Relaxed structures from a DFT study of the etch step ClF3(g) → ClF2 (on 1 O) + F (on 1 Ti) (ClF3 breaking its Cl-F bond) on bare anatase TiO2(101)

They can include metastable forms, forms that only their symmetry keeps from distorting, and reference structures, such as a clean host or a free molecule. Many lattices were held, and may come from another functional. Learned potentials proposed many of the starting structures, and made any amorphous part.

A slab (1 Cl, 3 F, 96 O and 48 Ti atoms), relaxed in r2SCAN+rVV10 with the first 36 atoms held:
148
Lattice="11.3252 0 0 0 10.2475 0 0 0 30" pbc="T T F"
O 3.773 1.525 6
O 7.548 1.525 6
O 11.323 1.525 6
O 1.885 6.649 6
O 5.661 6.649 6
O 9.436 6.649 6
O 1.886 3.627 6.66
O 5.661 3.627 6.66
O 9.436 3.627 6.66
O 3.773 8.751 6.66
O 7.548 8.751 6.66
O 11.323 8.751 6.66
Ti 3.774 3.12 6.878
Ti 7.549 3.12 6.878
Ti 11.324 3.12 6.878
Ti 1.886 8.243 6.878
Ti 5.661 8.243 6.878
Ti 9.436 8.243 6.878
Ti 3.773 0.345 7.408
Ti 7.548 0.345 7.408
Ti 11.323 0.345 7.408
O 3.773 5.083 7.402
O 7.548 5.083 7.402
O 11.323 5.083 7.402
Ti 1.885 5.469 7.408
Ti 5.66 5.469 7.408
Ti 9.435 5.469 7.408
O 1.886 10.207 7.402
O 5.661 10.207 7.402
O 9.436 10.207 7.402
O 3.773 2.171 8.378
O 7.549 2.171 8.378
O 11.324 2.171 8.378
O 1.886 7.295 8.378
O 5.661 7.295 8.378
O 9.436 7.295 8.378
O 7.549 10.166 9.448
O 1.887 5.034 9.465
O 5.659 5.039 9.452
O 9.439 5.039 9.452
O 3.774 10.168 9.451
O 11.323 10.168 9.452
Ti 3.776 1.672 10.32
Ti 7.55 1.673 10.319
Ti 11.324 1.672 10.32
Ti 1.886 6.779 10.309
Ti 5.661 6.795 10.321
Ti 9.437 6.795 10.321
O 1.887 2.074 10.372
O 5.662 2.074 10.37
O 9.438 2.074 10.37
O 0.002 7.191 10.373
O 3.771 7.191 10.373
O 7.549 7.194 10.368
O 1.887 8.689 10.933
O 5.66 8.69 10.937
O 9.439 8.69 10.937
O 0.001 3.564 10.956
O 3.774 3.564 10.956
O 7.55 3.566 10.951
Ti 1.887 3.934 11.031
Ti 5.662 3.954 10.995
Ti 9.438 3.954 10.995
Ti 0.005 9.072 10.99
Ti 3.769 9.072 10.989
Ti 7.549 9.074 10.986
O 0.011 0.617 11.845
O 3.765 0.617 11.845
O 7.551 0.613 11.838
O 5.663 5.737 11.842
O 9.436 5.737 11.842
O 1.886 5.732 11.851
O 3.772 8.664 12.95
O 1.889 3.524 13.013
O 5.655 3.537 12.965
O 9.45 3.537 12.965
O 0.005 8.664 12.951
O 7.551 8.661 12.95
Ti 3.783 0.207 13.804
Ti 7.553 0.202 13.802
Ti 11.323 0.207 13.805
Ti 1.888 5.304 13.776
Ti 5.664 5.325 13.813
Ti 9.438 5.325 13.813
O 1.89 0.597 13.895
O 5.664 0.592 13.853
O 9.442 0.594 13.852
O 0.005 5.705 13.857
O 3.771 5.704 13.857
O 7.551 5.705 13.858
O 7.553 2.084 14.415
O 1.888 7.205 14.426
O 5.664 7.204 14.419
O 9.439 7.204 14.419
O 0.002 2.07 14.49
O 3.78 2.072 14.481
Ti 5.668 2.484 14.492
Ti 9.437 2.485 14.492
Ti 0.009 7.597 14.472
Ti 3.768 7.597 14.469
Ti 7.551 7.606 14.477
Ti 1.892 2.434 14.617
O 3.782 9.358 15.331
O 7.554 9.362 15.334
O 11.324 9.358 15.333
O 5.66 4.246 15.353
O 9.442 4.246 15.353
O 1.885 4.27 15.383
O 5.718 2.007 16.433
O 9.383 2.009 16.433
O 3.794 7.121 16.413
O 7.552 7.114 16.427
O 11.31 7.123 16.416
O 1.909 2.059 16.563
Ti 1.884 3.889 17.279
O 5.682 9.337 17.346
O 9.427 9.337 17.349
Ti 5.661 3.835 17.398
Ti 9.439 3.837 17.397
O 3.777 4.234 17.396
O 7.552 4.223 17.399
O 11.324 4.241 17.39
Ti 7.555 8.939 17.385
Ti 3.812 8.969 17.351
Ti 11.299 8.973 17.352
O 1.893 9.391 17.36
Ti 5.69 1.057 17.93
Ti 9.423 1.058 17.928
Ti 3.782 6.2 17.928
Ti 7.552 6.175 17.934
Ti 11.322 6.204 17.933
O 3.825 0.556 18.085
O 11.286 0.561 18.076
O 1.891 5.712 18.105
O 7.555 0.527 18.18
Ti 1.9 0.905 18.157
O 5.667 5.677 18.158
O 9.437 5.679 18.16
O 5.652 2.657 18.804
O 9.462 2.659 18.804
O 3.787 7.809 18.774
O 7.552 7.78 18.799
O 11.323 7.813 18.777
O 1.859 2.767 18.895
F 1.883 0.482 19.941
F 1.389 4.401 20.597
Cl 1.564 2.778 20.682
F 1.273 2.915 22.379

A slab (1 Cl, 3 F, 96 O and 48 Ti atoms), relaxed in r2SCAN+rVV10 with the first 36 atoms held:
148
Lattice="11.3252 0 0 0 10.2475 0 0 0 30" pbc="T T F"
O 3.773 1.525 6
O 7.548 1.525 6
O 11.323 1.525 6
O 1.885 6.649 6
O 5.661 6.649 6
O 9.436 6.649 6
O 1.886 3.627 6.66
O 5.661 3.627 6.66
O 9.436 3.627 6.66
O 3.773 8.751 6.66
O 7.548 8.751 6.66
O 11.323 8.751 6.66
Ti 3.774 3.12 6.878
Ti 7.549 3.12 6.878
Ti 11.324 3.12 6.878
Ti 1.886 8.243 6.878
Ti 5.661 8.243 6.878
Ti 9.436 8.243 6.878
Ti 3.773 0.345 7.408
Ti 7.548 0.345 7.408
Ti 11.323 0.345 7.408
O 3.773 5.083 7.402
O 7.548 5.083 7.402
O 11.323 5.083 7.402
Ti 1.885 5.469 7.408
Ti 5.66 5.469 7.408
Ti 9.435 5.469 7.408
O 1.886 10.207 7.402
O 5.661 10.207 7.402
O 9.436 10.207 7.402
O 3.773 2.171 8.378
O 7.549 2.171 8.378
O 11.324 2.171 8.378
O 1.886 7.295 8.378
O 5.661 7.295 8.378
O 9.436 7.295 8.378
O 7.547 10.167 9.448
O 1.884 5.036 9.467
O 5.659 5.04 9.452
O 9.437 5.039 9.453
O 3.773 10.169 9.45
O 11.322 10.169 9.451
Ti 3.768 1.683 10.309
Ti 7.547 1.675 10.32
Ti 11.322 1.674 10.32
Ti 1.88 6.767 10.316
Ti 5.661 6.796 10.321
Ti 9.435 6.795 10.322
O 1.885 2.074 10.376
O 5.656 2.074 10.371
O 9.434 2.074 10.372
O 3.769 7.193 10.369
O 7.546 7.195 10.368
O 11.322 7.191 10.373
O 1.883 8.691 10.932
O 5.657 8.689 10.938
O 9.434 8.69 10.938
O 3.771 3.565 10.953
O 7.546 3.567 10.95
O 11.321 3.566 10.956
Ti 5.659 3.955 10.995
Ti 9.435 3.955 10.998
Ti 0.003 9.073 10.988
Ti 3.762 9.062 10.979
Ti 7.547 9.075 10.985
Ti 1.881 3.941 11.052
O 0.002 0.616 11.844
O 3.76 0.617 11.842
O 7.543 0.613 11.838
O 5.656 5.738 11.844
O 9.43 5.738 11.844
O 1.884 5.737 11.856
O 1.882 3.53 13.008
O 5.65 3.539 12.966
O 9.439 3.539 12.969
O 0.001 8.664 12.95
O 3.764 8.664 12.952
O 7.545 8.663 12.953
Ti 3.759 0.239 13.756
Ti 7.542 0.206 13.802
Ti 11.316 0.209 13.803
Ti 1.87 5.274 13.818
Ti 5.662 5.326 13.816
Ti 9.432 5.325 13.818
O 1.88 0.591 13.893
O 5.649 0.598 13.853
O 9.428 0.595 13.856
O 3.763 5.708 13.865
O 7.542 5.707 13.86
O 11.318 5.706 13.859
O 7.541 2.086 14.421
O 1.881 7.206 14.442
O 5.655 7.204 14.424
O 9.428 7.204 14.426
O 3.767 2.076 14.473
O 11.314 2.075 14.472
Ti 5.657 2.486 14.492
Ti 9.428 2.485 14.497
Ti 0.002 7.601 14.472
Ti 3.754 7.578 14.451
Ti 7.544 7.61 14.479
Ti 1.873 2.447 14.658
O 3.775 9.369 15.329
O 7.535 9.365 15.338
O 11.301 9.36 15.331
O 5.651 4.249 15.356
O 9.43 4.247 15.36
O 1.87 4.258 15.389
O 5.712 2.016 16.436
O 9.393 2.011 16.442
O 3.794 7.137 16.439
O 7.538 7.12 16.432
O 11.308 7.124 16.417
O 1.87 2.025 16.538
Ti 3.719 9.094 17.222
O 1.869 9.377 17.329
Ti 1.849 3.786 17.408
Ti 5.666 3.836 17.402
Ti 9.429 3.839 17.406
O 7.532 4.231 17.408
O 11.311 4.226 17.42
O 3.758 4.255 17.388
Ti 7.526 8.951 17.384
Ti 11.297 8.982 17.353
O 5.654 9.348 17.366
O 9.414 9.355 17.356
Ti 5.679 1.06 17.93
Ti 9.41 1.061 17.942
Ti 3.751 6.133 17.884
Ti 7.54 6.188 17.94
Ti 11.318 6.203 17.929
O 3.796 0.579 18.048
O 11.275 0.565 18.133
O 7.537 0.536 18.185
O 1.879 5.713 18.152
O 5.637 5.69 18.164
O 9.424 5.688 18.15
Ti 1.843 1.02 18.291
O 5.638 2.664 18.804
O 9.418 2.667 18.81
O 3.697 7.85 18.824
O 7.531 7.788 18.805
O 11.317 7.812 18.777
O 1.868 2.725 18.895
F 1.987 0.143 19.909
Cl 2.778 8.166 20.406
F 3.251 6.643 20.815
F 2.003 8.258 21.927

A slab (1 Cl, 3 F, 96 O and 48 Ti atoms), relaxed in r2SCAN+rVV10 with the first 36 atoms held:
148
Lattice="11.3252 0 0 0 10.2475 0 0 0 30" pbc="T T F"
O 3.773 1.525 6
O 7.548 1.525 6
O 11.323 1.525 6
O 1.885 6.649 6
O 5.661 6.649 6
O 9.436 6.649 6
O 1.886 3.627 6.66
O 5.661 3.627 6.66
O 9.436 3.627 6.66
O 3.773 8.751 6.66
O 7.548 8.751 6.66
O 11.323 8.751 6.66
Ti 3.774 3.12 6.878
Ti 7.549 3.12 6.878
Ti 11.324 3.12 6.878
Ti 1.886 8.243 6.878
Ti 5.661 8.243 6.878
Ti 9.436 8.243 6.878
Ti 3.773 0.345 7.408
Ti 7.548 0.345 7.408
Ti 11.323 0.345 7.408
O 3.773 5.083 7.402
O 7.548 5.083 7.402
O 11.323 5.083 7.402
Ti 1.885 5.469 7.408
Ti 5.66 5.469 7.408
Ti 9.435 5.469 7.408
O 1.886 10.207 7.402
O 5.661 10.207 7.402
O 9.436 10.207 7.402
O 3.773 2.171 8.378
O 7.549 2.171 8.378
O 11.324 2.171 8.378
O 1.886 7.295 8.378
O 5.661 7.295 8.378
O 9.436 7.295 8.378
O 3.774 10.168 9.449
O 7.549 10.167 9.45
O 11.323 10.167 9.45
O 1.887 5.037 9.458
O 5.66 5.037 9.458
O 9.437 5.04 9.452
Ti 0.001 1.674 10.32
Ti 3.775 1.676 10.319
Ti 7.55 1.674 10.32
Ti 1.888 6.786 10.32
Ti 5.664 6.787 10.32
Ti 9.438 6.796 10.321
O 1.888 2.074 10.37
O 5.662 2.074 10.37
O 9.438 2.075 10.369
O 0.001 7.193 10.372
O 3.775 7.191 10.372
O 7.55 7.193 10.372
O 1.888 8.69 10.934
O 5.663 8.69 10.935
O 9.438 8.69 10.937
O 0.001 3.566 10.953
O 3.775 3.564 10.956
O 7.55 3.566 10.953
Ti 1.887 3.948 11.011
Ti 5.663 3.948 11.01
Ti 9.437 3.954 10.994
Ti 0.003 9.075 10.987
Ti 3.775 9.072 10.981
Ti 7.548 9.075 10.987
O 0.005 0.615 11.841
O 3.776 0.615 11.841
O 7.548 0.615 11.841
O 1.888 5.732 11.849
O 5.665 5.732 11.849
O 9.439 5.737 11.844
O 3.777 8.662 12.945
O 1.893 3.525 12.986
O 5.661 3.525 12.985
O 9.439 3.536 12.964
O 0.003 8.663 12.953
O 7.551 8.663 12.953
Ti 0.008 0.207 13.805
Ti 3.78 0.212 13.797
Ti 7.553 0.207 13.805
O 9.442 0.597 13.85
Ti 1.891 5.306 13.814
Ti 5.669 5.307 13.814
Ti 9.443 5.325 13.814
O 1.893 0.594 13.862
O 5.666 0.594 13.861
O 0.007 5.706 13.862
O 3.78 5.703 13.861
O 7.553 5.706 13.862
O 1.893 7.202 14.426
O 5.667 7.201 14.426
O 9.442 7.203 14.429
O 0.006 2.076 14.459
O 3.78 2.069 14.481
O 7.553 2.076 14.46
Ti 1.892 2.471 14.545
Ti 5.668 2.472 14.543
Ti 9.443 2.481 14.488
Ti 0.009 7.603 14.472
Ti 3.78 7.597 14.455
Ti 7.551 7.603 14.472
O 0.004 9.363 15.337
O 3.778 9.359 15.328
O 7.553 9.363 15.336
O 1.893 4.241 15.366
O 5.664 4.241 15.365
O 9.442 4.246 15.351
O 9.441 2.01 16.431
O 0.009 7.129 16.425
O 3.779 7.131 16.418
O 7.548 7.13 16.425
O 1.883 1.991 16.497
O 5.672 1.991 16.496
Ti 3.778 8.943 17.324
Ti 1.894 3.839 17.399
Ti 5.666 3.84 17.399
Ti 9.442 3.851 17.391
O 0.003 4.241 17.387
O 3.779 4.233 17.403
O 7.557 4.241 17.387
Ti 0.009 8.958 17.368
Ti 7.548 8.958 17.369
O 9.441 9.345 17.369
O 1.906 9.398 17.365
O 5.651 9.397 17.365
Ti 9.441 1.071 17.93
Ti 0.009 6.19 17.932
Ti 3.779 6.189 17.93
Ti 7.551 6.19 17.932
Ti 1.799 1.074 18.066
Ti 5.757 1.075 18.064
O 1.895 5.696 18.148
O 5.664 5.696 18.148
O 7.585 0.559 18.153
O 11.297 0.558 18.154
O 9.442 5.693 18.153
O 3.778 0.572 18.286
O 1.867 2.724 18.84
O 5.686 2.724 18.84
O 9.438 2.671 18.798
O 0.017 7.803 18.786
O 3.776 7.808 18.769
O 7.536 7.803 18.786
F 1.937 0.28 20.088
F 5.617 0.28 20.09
Cl 3.778 0.264 20.289
F 3.774 0.024 21.956

A slab (1 Cl, 3 F, 96 O and 48 Ti atoms), relaxed in r2SCAN+rVV10 with the first 36 atoms held:
148
Lattice="11.3252 0 0 0 10.2475 0 0 0 30" pbc="T T F"
O 3.773 1.525 6
O 7.548 1.525 6
O 11.323 1.525 6
O 1.885 6.649 6
O 5.661 6.649 6
O 9.436 6.649 6
O 1.886 3.627 6.66
O 5.661 3.627 6.66
O 9.436 3.627 6.66
O 3.773 8.751 6.66
O 7.548 8.751 6.66
O 11.323 8.751 6.66
Ti 3.774 3.12 6.878
Ti 7.549 3.12 6.878
Ti 11.324 3.12 6.878
Ti 1.886 8.243 6.878
Ti 5.661 8.243 6.878
Ti 9.436 8.243 6.878
Ti 3.773 0.345 7.408
Ti 7.548 0.345 7.408
Ti 11.323 0.345 7.408
O 3.773 5.083 7.402
O 7.548 5.083 7.402
O 11.323 5.083 7.402
Ti 1.885 5.469 7.408
Ti 5.66 5.469 7.408
Ti 9.435 5.469 7.408
O 1.886 10.207 7.402
O 5.661 10.207 7.402
O 9.436 10.207 7.402
O 3.773 2.171 8.378
O 7.549 2.171 8.378
O 11.324 2.171 8.378
O 1.886 7.295 8.378
O 5.661 7.295 8.378
O 9.436 7.295 8.378
O 7.549 10.164 9.449
O 1.887 5.038 9.455
O 5.661 5.04 9.451
O 9.437 5.04 9.451
O -0.001 10.165 9.451
O 3.774 10.165 9.451
Ti 0 1.67 10.322
Ti 3.774 1.671 10.322
Ti 7.55 1.671 10.321
Ti 1.888 6.788 10.322
Ti 5.662 6.794 10.322
Ti 9.438 6.794 10.322
O 1.887 2.07 10.371
O 5.662 2.071 10.37
O 9.437 2.071 10.37
O 0.001 7.193 10.371
O 3.774 7.192 10.372
O 7.55 7.193 10.369
O 0 3.565 10.945
O 3.774 3.564 10.946
O 7.55 3.565 10.946
O 1.887 8.688 10.941
O 5.662 8.688 10.941
O 9.438 8.689 10.941
Ti 1.887 3.948 11.001
Ti 5.662 3.952 10.99
Ti 9.438 3.952 10.99
Ti 0.001 9.074 10.99
Ti 3.773 9.075 10.99
Ti 7.549 9.074 10.986
O 0.002 0.61 11.845
O 3.774 0.61 11.845
O 7.55 0.608 11.842
O 1.887 5.729 11.847
O 5.664 5.733 11.844
O 9.437 5.733 11.843
O 1.888 3.519 12.975
O 5.658 3.529 12.96
O 9.444 3.529 12.96
O 0.001 8.652 12.957
O 3.774 8.652 12.957
O 7.55 8.651 12.955
Ti 0.002 0.19 13.812
Ti 3.775 0.189 13.813
Ti 7.55 0.189 13.808
Ti 1.889 5.3 13.815
Ti 5.665 5.312 13.815
Ti 9.44 5.312 13.815
O 1.889 0.575 13.866
O 5.663 0.575 13.858
O 9.44 0.576 13.858
O 0.002 5.695 13.86
O 3.775 5.695 13.86
O 7.551 5.696 13.858
O 7.551 2.07 14.421
O 1.888 7.19 14.431
O 5.664 7.191 14.433
O 9.439 7.192 14.433
O 0.001 2.064 14.453
O 3.777 2.064 14.453
Ti 1.888 2.462 14.519
Ti 5.663 2.47 14.482
Ti 9.437 2.469 14.48
Ti 0.004 7.59 14.477
Ti 3.773 7.589 14.478
Ti 7.551 7.595 14.478
O 0.001 9.344 15.346
O 3.777 9.343 15.347
O 7.551 9.345 15.346
O 1.889 4.224 15.361
O 5.664 4.225 15.353
O 9.438 4.226 15.353
O 5.691 1.978 16.426
O 9.412 1.979 16.424
O 0.004 7.096 16.425
O 3.773 7.096 16.425
O 7.551 7.091 16.429
O 1.889 1.968 16.468
Ti 1.889 3.796 17.395
Ti 5.662 3.801 17.396
Ti 9.442 3.802 17.395
O 0 4.194 17.392
O 3.777 4.192 17.395
O 7.552 4.189 17.4
Ti 0 8.933 17.382
Ti 3.778 8.932 17.382
Ti 7.551 8.915 17.391
O 1.888 9.327 17.385
O 5.669 9.309 17.377
O 9.434 9.31 17.374
Ti 5.673 1.022 17.918
Ti 9.428 1.021 17.913
Ti 7.551 6.144 17.928
Ti 0.004 6.155 17.926
Ti 3.773 6.155 17.927
Ti 1.89 1.009 17.999
O 3.797 0.53 18.113
O 11.304 0.529 18.12
O 7.552 0.508 18.164
O 1.889 5.649 18.155
O 5.663 5.644 18.154
O 9.44 5.643 18.156
O 5.656 2.619 18.804
O 9.449 2.617 18.802
O 1.883 2.656 18.826
O 7.552 7.744 18.804
O 3.778 7.756 18.796
O 11.323 7.757 18.796
F 1.895 0.231 20.104
F 3.2 1.807 21.25
Cl 1.661 1.424 21.441
F 1.544 2.544 22.685
